Relaxed structures: amorphous C68H26Si6 at 2.224 g/cm³

A learned potential made each cell by melting and quenching, and DFT then relaxed it at 0 K.

A cell of the glass, at a fixed density (C83H32Si7), relaxed in r2SCAN+rVV10:
122
Lattice="9.709 0 0 0 9.709 0 0 0 9.709" pbc="T T T"
H 7.134 0.165 0.246
C 5.338 1.279 0.237
C 3.817 1.062 0.253
C 6.088 9.578 0.35
C 3.207 5.621 0.559
C 1.505 1.927 0.695
C 2.918 2.013 0.784
C 2.627 4.385 0.92
C 6.73 7.272 0.948
C 3.443 3.283 1.134
C 1.225 4.329 1.147
C 0.705 3.013 1.249
C 0.979 6.971 1.2
C 0.419 5.522 1.302
C 5.594 2.167 1.45
C 8.724 5.304 1.464
C 4.018 6.14 1.53
C 6.195 8.576 1.592
C 9.078 2.843 1.687
C 4.762 3.262 1.682
C 8.271 3.987 1.744
C 7.717 6.471 1.731
C 3.732 7.551 1.827
H 9.575 0.783 1.866
C 8.726 1.466 1.943
H 7.226 3.898 1.99
C 2.338 7.722 1.988
Si 8.904 7.917 2.175
C 7.554 0.901 2.277
C 6.411 1.798 2.501
C 4.93 8.232 2.476
C 7.385 9.156 2.501
C 4.646 5.477 2.635
H 3.902 0.887 2.658
C 4.968 4.133 2.806
C 1.884 8.556 3.007
C 3.735 0.468 3.649
Si 7.535 6.198 3.664
Si 5.317 6.794 3.663
C 2.356 9.619 3.742
C 6.168 2.292 3.824
H 0.062 3.196 3.75
C 4.776 9.019 3.786
H 0.567 5.306 3.91
C 5.452 3.507 4.037
Si 0.53 7.761 3.95
H 9.05 1.641 4.098
H 3.026 4.657 4.055
Si 6.678 9.354 4.293
H 3.879 1.273 4.366
C 9.28 2.606 4.528
C 1.378 0.331 4.733
C 0.743 6.048 4.692
H 8.35 3.103 4.779
H 3.28 7.743 4.769
C 4.361 7.893 4.823
C 6.506 1.395 4.883
C 3.055 5.079 5.05
C 0.283 9.224 5.005
C 5.167 3.869 5.424
C 1.619 1.555 5.47
C 1.959 5.793 5.492
C 0.531 2.494 5.621
H 8.374 4.533 5.716
Si 8.416 8.683 5.695
C 4.143 4.805 5.887
Si 8.993 6.466 5.916
C 6.268 1.765 6.197
C 4.786 8.003 6.205
H 3.433 0.793 6.258
C 2.667 1.553 6.303
C 5.688 3.043 6.441
H 6.571 6.017 6.55
H 5.787 7.7 6.485
H 8.552 1.236 6.84
C 0.389 3.118 6.792
H 3.411 3.315 6.839
C 8.174 4.585 6.801
C 1.919 6.251 6.823
H 2.916 8.679 6.805
H 0.251 0.303 7.111
C 7.52 5.916 7.086
C 3.93 8.501 7.146
C 0.62 6.776 7.187
C 2.785 2.585 7.308
C 4.061 5.149 7.31
C 8.858 3.568 7.395
C 6.252 1.045 7.488
C 9.019 0.573 7.567
C 8.111 9.019 7.639
C 1.526 3.292 7.711
H 1.712 4.36 7.737
C 2.931 5.948 7.74
C 5.44 3.193 7.846
C 6.711 9.407 7.815
H 1.583 9.346 7.922
H 3.328 2.24 8.17
C 4.833 4.379 8.247
C 0.303 7.275 8.389
C 4.288 8.932 8.414
C 5.716 1.875 8.491
C 7.576 6.634 8.462
C 8.605 7.821 8.541
C 8.743 2.895 8.719
H 1.274 3.086 8.731
C 1.924 0.217 8.767
C 9.28 1.358 8.841
C 5.775 8.726 8.812
C 3.327 0.078 9.114
H 7.713 2.906 9.074
H 7.959 5.874 9.148
C 2.719 6.485 9.145
H 5.472 6.524 9.054
C 6.319 7.205 9.198
H 3.448 7.311 9.178
H 4.731 4.605 9.295
C 1.009 1.085 9.373
H 9.29 3.535 9.389
C 1.354 7.268 9.462
H 1.677 8.307 9.539
H 8.617 0.964 9.613
H 8.527 8.222 9.565

A cell of the glass, at a fixed density (C84H32Si8), relaxed in r2SCAN+rVV10:
124
Lattice="9.8137 0 0 0 9.8137 0 0 0 9.8137" pbc="T T T"
H 0.652 0.495 0.012
C 1.468 9.594 0.011
C 6.182 8.872 0.125
C 8.25 7.469 0.208
C 1.973 5.591 0.614
C 3.963 8.511 0.65
H 1.334 3.285 0.713
C 6.675 3.506 0.669
H 1.004 6.067 0.664
H 8.041 1.067 0.805
C 2.093 2.526 0.877
Si 8.662 3.473 0.858
C 5.25 8.025 0.875
C 7.909 6.425 1.175
C 3.883 4.458 1.302
C 1.661 9.021 1.372
C 8.632 5.245 1.526
C 2.92 8.384 1.568
H 8.79 9.789 1.619
C 2.678 5.095 1.718
C 5.988 3.284 1.901
C 5.512 7.187 1.969
H 4.046 0.895 2.062
C 6.765 6.499 2.125
C 2.347 2.198 2.205
H 7.325 1.797 2.345
C 4.74 3.812 2.252
C 0.855 9.254 2.458
C 9.277 2.758 2.599
C 9.274 9.803 2.579
C 3.394 1.465 2.717
C 3.305 7.897 2.815
C 6.869 2.607 2.92
H 8.593 7.86 2.865
C 8.239 4.91 3.044
C 4.529 7.221 3.011
C 2.231 4.952 3.105
C 9.496 1.364 3.163
Si 1.232 3.291 3.207
C 6.966 5.632 3.152
H 6.418 9.164 3.198
H 5.689 0.986 3.337
C 8.135 3.408 3.436
H 1.649 5.815 3.379
C 8.54 8.756 3.481
H 9.674 6.492 3.609
C 1.428 9.116 3.746
C 4.464 3.868 3.77
C 6.083 1.807 3.934
C 2.551 8.333 3.913
C 9.314 5.534 3.97
C 7.11 8.826 3.972
C 3.689 1.494 4.178
C 3.157 4.489 4.213
H 6.837 7.79 4.165
C 4.762 6.756 4.344
C 0.323 1.348 4.374
Si 5.719 5.245 4.376
H 9.145 8.538 4.359
H 4.026 0.518 4.539
C 4.801 2.519 4.492
H 2.802 1.746 4.73
C 0.993 0.139 4.806
C 0.811 2.646 4.934
C 6.947 1.196 5.005
C 8.26 3.27 5.022
C 0.141 4.994 5.032
H 1.578 6.512 5.057
C 3.034 8.156 5.203
C 6.81 9.558 5.3
C 4.065 7.234 5.416
C 9.613 3.645 5.55
C 2.697 4.729 5.506
H 5.747 9.314 5.515
C 7.931 1.921 5.58
H 1.629 2.513 5.635
C 1.419 5.589 5.613
Si 6.973 4.287 5.968
C 1.53 9.804 6.082
Si 5.308 2.8 6.303
C 2.508 8.847 6.286
C 7.665 9.092 6.462
C 8.002 7.747 6.716
H 1.213 0.651 6.885
C 8.427 1.533 6.911
C 3.18 4.517 6.914
H 5.553 1.546 7.044
Si 6.64 6.617 6.999
C 9.664 3.664 7.135
C 1.351 5.997 7.109
H 1.734 7.01 7.127
Si 4.511 7.259 7.205
C 9.257 7.405 7.212
H 0.185 8.198 7.192
C 8.114 0.229 7.406
H 0.919 3.615 7.388
C 4.373 3.922 7.386
C 9.734 6.12 7.484
H 3.992 0.783 7.629
C 3.198 8.584 7.574
C 9.055 4.921 7.696
C 9.027 2.475 7.752
C 2.341 5.167 7.856
C 3.484 0.031 8.222
Si 7.302 4.881 8.173
H 4.298 6.336 8.308
H 2.593 7.995 8.278
H 2.052 2.415 8.594
C 4.797 4.05 8.762
C 8.15 9.798 8.823
H 5.871 1.02 8.986
H 1.201 8.813 9.101
C 8.919 2.334 9.155
C 6.188 3.889 9.25
C 2.643 5.157 9.239
H 3.66 2.39 9.268
C 2.715 0.548 9.359
C 2.639 2.023 9.432
C 5.468 0.182 9.537
C 8.371 1.116 9.593
H 9.254 7.367 9.627
C 7.56 8.607 9.607
C 3.877 4.533 9.686
C 4.049 9.707 9.66

A cell of the glass, at a fixed density (C84H32Si7), relaxed in r2SCAN+rVV10:
123
Lattice="9.7406 0 0 0 9.7406 0 0 0 9.7406" pbc="T T T"
C 2.726 5.725 0.066
C 7.181 5.956 0.128
C 3.692 1.425 0.303
C 6.805 4.458 0.312
C 7.893 3.407 0.369
C 4.869 0.686 0.516
C 1.4 0.846 0.591
H 8.832 3.723 0.81
H 0.03 5.356 0.796
C 5.994 6.729 0.828
C 1.01 9.259 0.79
H 7.528 2.552 0.938
Si 8.943 6.544 0.912
C 1.939 3.865 1.031
C 2.545 1.468 1.284
H 6.339 7.674 1.266
H 4.297 3.213 1.429
C 2.527 5.161 1.364
C 5.644 0.8 1.64
C 5.961 4.469 1.65
H 6.445 0.07 1.753
C 2.228 2.798 1.808
C 5.248 3.229 1.943
C 5.444 5.775 1.883
C 1.295 8.378 1.87
H 8.387 9.1 1.931
H 3.402 8.615 1.962
H 2.825 0.844 2.126
H 9.024 1.236 2.154
C 5.851 2.029 2.297
C 0.076 7.578 2.374
C 2.997 5.608 2.638
C 2.507 8.593 2.59
C 8.772 8.587 2.822
C 4.322 6.082 2.875
C 2.652 3.146 3.135
C 8.858 1.277 3.247
H 3.628 3.638 3.154
C 9.146 4.629 3.151
H 6.453 7.194 3.339
H 7.916 8.078 3.266
Si 7.266 4.565 3.354
H 5.903 9.319 3.43
Si 7.257 2.246 3.45
C 0.242 3.617 3.576
Si 0.29 6.197 3.572
C 0.128 2.194 3.799
C 2.043 5.441 3.832
C 9.25 9.639 3.801
C 1.649 3.952 3.901
C 2.665 9.15 3.883
C 4.678 6.55 4.149
C 5.934 7.326 4.289
C 1.232 0.089 4.397
C 1.227 1.607 4.363
C 5.563 8.873 4.364
C 2.311 2.63 4.472
C 3.97 9.36 4.514
C 2.513 5.91 5.15
C 6.783 2.393 5.209
Si 5.18 3.474 5.242
C 9.181 6.356 5.19
C 9.008 9.197 5.24
C 3.81 6.407 5.311
H 8.155 4.189 5.544
C 3.341 2.724 5.556
Si 7.389 6.854 5.562
C 0.576 9.211 5.629
C 4.136 0.321 5.713
C 6.374 9.451 5.677
C 7.702 8.657 5.964
C 6.86 1.189 6.081
C 7.637 3.389 6.075
H 3.073 3.554 6.202
C 0.186 5.9 6.22
C 3.675 1.513 6.306
C 1.634 5.753 6.263
H 2.3 8.352 6.474
C 4.243 6.704 6.624
C 5.149 9.466 6.57
H 5.147 7.257 6.804
C 1.374 8.826 6.81
C 8.172 1.303 6.857
H 6.196 1.453 6.919
C 8.555 2.582 6.88
H 0.618 3.617 6.917
Si 6.276 4.301 7.136
H 9.462 5.808 7.195
C 6.943 5.986 7.19
C 8.059 8.759 7.421
H 1.677 9.718 7.375
H 2.304 3.004 7.487
C 2.239 5.663 7.509
H 0.853 8.15 7.484
C 9.599 3.297 7.649
C 4.071 1.357 7.681
C 3.506 6.238 7.704
C 4.986 0.294 7.822
C 8.558 0.281 7.764
H 9.149 4.246 7.962
H 3.526 3.92 8.271
C 7.363 6.494 8.384
C 8.102 7.742 8.374
C 2.76 3.163 8.453
C 3.481 1.943 8.778
C 0.574 2.769 8.847
C 1.678 5.243 8.826
H 3.586 8.51 8.811
C 9.397 0.434 8.861
C 5.856 3.943 8.943
H 0.726 5.74 8.989
H 5.695 2.878 9.119
H 8.044 3.004 9.12
H 4.891 4.43 9.08
C 3.763 6.289 9.141
C 5.4 9.569 9.167
C 0.552 1.487 9.319
C 1.645 3.742 9.288
C 4.564 8.353 9.262
H 6.467 9.375 9.283
C 8.972 7.876 9.446
C 9.668 9.038 9.616
C 4.834 7.116 9.679

A cell of the glass, at a fixed density (C83H32Si7), relaxed in r2SCAN+rVV10:
122
Lattice="9.709 0 0 0 9.709 0 0 0 9.709" pbc="T T T"
H 4.294 0.592 0.132
C 2.059 4.202 0.247
H 6.552 4.44 0.163
C 7.446 1.289 0.271
H 2.599 0.537 0.358
C 3.453 1.212 0.373
C 7.498 6.314 0.359
C 3.498 4.088 0.694
C 0.165 6.948 0.652
Si 4.628 5.689 0.779
C 4.786 8.346 0.78
C 6.47 5.262 0.889
C 9.535 3.12 1.023
C 8.774 6.17 0.994
C 5.99 9.202 0.956
C 1.177 3.679 1.118
C 8.351 0.951 1.272
C 1.467 7.014 1.328
H 2.091 6.131 1.387
C 9.533 1.69 1.472
H 6.168 2.691 1.589
C 3.715 1.836 1.732
C 1.973 8.246 1.685
C 0.933 0.933 1.773
H 1.862 1.459 1.806
C 4.484 7.248 1.839
C 3.518 8.44 1.784
C 3.602 3.227 1.861
Si 8.746 4.633 2.043
C 6.881 8.926 1.958
C 0.921 9.236 2.017
C 8.185 9.487 1.98
H 1.572 3.459 2.098
C 6.911 4.628 2.244
H 7.292 7.045 2.442
C 6.553 3.151 2.491
C 9.332 8.833 2.58
H 7.426 2.562 2.79
C 3.9 1.074 2.906
C 3.727 9.391 2.93
C 6.669 7.858 2.954
C 3.51 3.853 3.056
H 3.29 4.917 3.12
C 5.291 7.218 3.176
H 5.824 3.005 3.272
H 9.111 4.406 3.643
C 8.978 8.013 3.647
Si 6.452 5.758 3.65
H 1.107 2.737 3.789
H 1.486 0.715 3.907
H 8.819 1.184 4.068
C 4.223 1.785 4.15
C 7.538 8.167 4.139
C 3.89 3.158 4.184
H 1.961 6.87 4.16
C 3.545 8.741 4.158
C 4.448 7.666 4.349
C 9.552 7.049 4.504
H 7.3 9.165 4.528
C 1.107 6.586 4.765
C 1.488 0.211 4.853
C 1.174 2.917 4.864
H 7.042 3.599 4.88
H 1.468 3.954 5.011
H 4.017 5.03 5.14
C 8.98 1.229 5.152
H 1.98 2.298 5.248
C 4.231 3.976 5.236
Si 8.434 3.975 5.171
C 2.588 9.15 5.166
H 5.185 0.25 5.337
C 4.894 1.291 5.294
Si 7.889 6.691 5.329
C 9.564 2.589 5.538
C 0.281 0.225 5.583
H 8.013 1.09 5.643
C 4.476 7.086 5.606
C 1.333 5.963 6.042
C 5.025 3.533 6.232
C 2.479 8.377 6.345
C 5.285 2.112 6.357
C 8.632 5.299 6.445
C 3.28 7.248 6.37
H 0 2.616 6.63
Si 5.941 6.471 6.585
C 0.13 9.144 6.704
C 0.325 5.396 6.808
C 2.541 6.057 6.754
H 7.698 8.956 6.805
C 5.707 4.595 7.002
H 4.733 8.92 7.042
H 2.573 2.644 7.059
C 1.293 8.501 7.191
C 8.548 9.032 7.489
C 5.951 1.662 7.595
C 6.85 3.962 7.596
C 8.086 4.553 7.566
H 1.93 1.09 7.849
C 2.583 1.955 7.891
C 2.823 5.315 7.88
H 8.405 0.291 7.999
C 5.285 8.913 7.97
C 6.812 2.67 8.127
C 0.553 4.835 8.072
C 5.98 7.511 8.263
C 5.85 0.487 8.352
Si 4.5 4.923 8.381
C 9.068 4.21 8.497
C 1.243 8.028 8.477
C 1.812 4.738 8.639
C 8.492 7.96 8.567
H 3.798 7.506 8.693
C 3.363 2.166 8.948
C 7.318 7.29 9.008
H 2.148 7.698 8.951
C 4.716 7.984 9.011
C 7.723 2.398 9.166
C 4.219 3.34 9.248
C 0.04 7.72 9.174
C 8.796 3.255 9.459
C 6.387 0.443 9.673
H 5.15 2.971 9.684

A cell of the glass, at a fixed density (C84H32Si8), relaxed in r2SCAN+rVV10:
124
Lattice="9.8137 0 0 0 9.8137 0 0 0 9.8137" pbc="T T T"
H 1.278 3.358 0.048
H 8.178 4.033 0.016
C 8.601 1.224 0.067
C 5.406 5.973 0.062
C 0.12 0.621 0.154
C 9.606 5.625 0.219
C 6.488 6.979 0.291
C 1.4 7.427 0.548
Si 9.756 8.613 0.459
H 4.562 9.765 0.478
C 4.327 3.821 0.585
H 7.853 0.941 0.798
C 8.83 4.465 0.779
C 1.275 1.355 0.889
H 7.288 6.536 0.885
C 1.059 2.851 0.97
C 5.124 4.929 0.972
C 0.914 6.086 0.953
H 3.686 1.89 1.105
H 2.265 7.804 1.098
C 4.188 2.773 1.482
C 9.604 3.435 1.538
H 8.139 4.932 1.502
Si 5.326 7.76 1.499
C 4.974 9.588 1.48
H 5.856 0.421 1.572
H 6.882 2.668 1.882
C 1.579 5.232 1.861
H 8.787 0.284 2.058
C 1.124 3.848 2.092
C 1.831 0.65 2.201
C 5.459 5.121 2.333
H 7.475 8.188 2.313
C 9.335 9.184 2.258
C 8.937 2.615 2.508
C 2.718 5.47 2.58
C 8.471 8.191 2.733
C 4.683 2.836 2.788
C 7.506 2.778 2.776
Si 3.749 0.262 2.85
C 5.667 6.45 2.855
Si 3.761 6.855 2.905
C 0.84 9.455 2.924
H 1.331 3.489 3.093
H 7.345 3.808 3.114
H 2.157 7.795 3.113
H 3.044 4.609 3.153
C 5.157 4.086 3.277
C 9.509 1.768 3.41
C 1.03 1.102 3.452
C 8.845 7.185 3.597
C 4.689 1.699 3.739
C 1.309 8.253 3.704
C 7.242 1.857 3.91
H 6.795 8.702 4.017
C 7.868 6.343 4.147
C 0.373 7.154 4.054
C 6.374 6.599 4.171
C 8.492 1.383 4.364
C 6.038 1.429 4.453
C 5.113 4.388 4.613
C 6.156 8.035 4.601
H 1.837 8.598 4.6
Si 4.417 8.759 4.644
C 1.803 1.341 4.698
C 0.769 6.104 4.913
Si 3.434 2.105 5.105
C 8.25 5.404 5.064
C 5.841 5.529 5.211
C 9.61 5.186 5.394
C 2.083 5.972 5.442
C 8.638 0.582 5.506
H 6.506 8.165 5.617
C 6.147 0.715 5.701
C 4.412 3.662 5.69
C 1.346 0.663 5.85
C 7.161 4.859 5.791
Si 3.357 7.208 5.822
C 0.081 0.061 5.971
H 9.664 7.746 6.141
C 4.87 0.082 6.159
H 5.158 3.044 6.22
C 7.427 0.351 6.258
C 2.434 4.93 6.272
C 4.81 6.03 6.256
C 0.107 4.203 6.354
C 3.738 1 6.605
C 1.476 3.994 6.747
C 3.905 4.798 6.656
C 7.47 3.931 6.755
H 7.352 7.157 6.775
C 0.067 8.613 6.786
C 2.391 0.342 6.861
H 5.057 9.119 6.9
C 8.849 3.529 7.007
H 6.695 3.504 7.381
Si 1.891 8.344 7.389
C 5.491 6.483 7.473
C 7.638 9.428 7.498
C 1.799 2.953 7.64
C 6.694 7.023 7.615
C 8.774 8.688 7.74
C 4.058 1.866 7.789
C 9.214 2.562 7.976
H 5.053 1.835 8.239
C 0.762 2.212 8.192
C 3.158 2.743 8.245
C 4.077 4.846 8.159
C 2.13 0.119 8.346
H 8.323 5.702 8.4
H 5.607 9.229 8.406
C 4.847 5.878 8.585
C 6.667 9.138 8.624
H 7.202 2.332 8.791
H 3.094 0.09 8.852
C 8.237 2.018 8.87
C 7.065 7.692 8.913
C 8.637 7.772 8.947
C 9.034 6.305 8.967
C 1.175 1.058 9.062
C 3.519 3.904 9.126
H 1.735 7.34 9.297
H 2.576 4.382 9.474
H 6.859 9.776 9.484
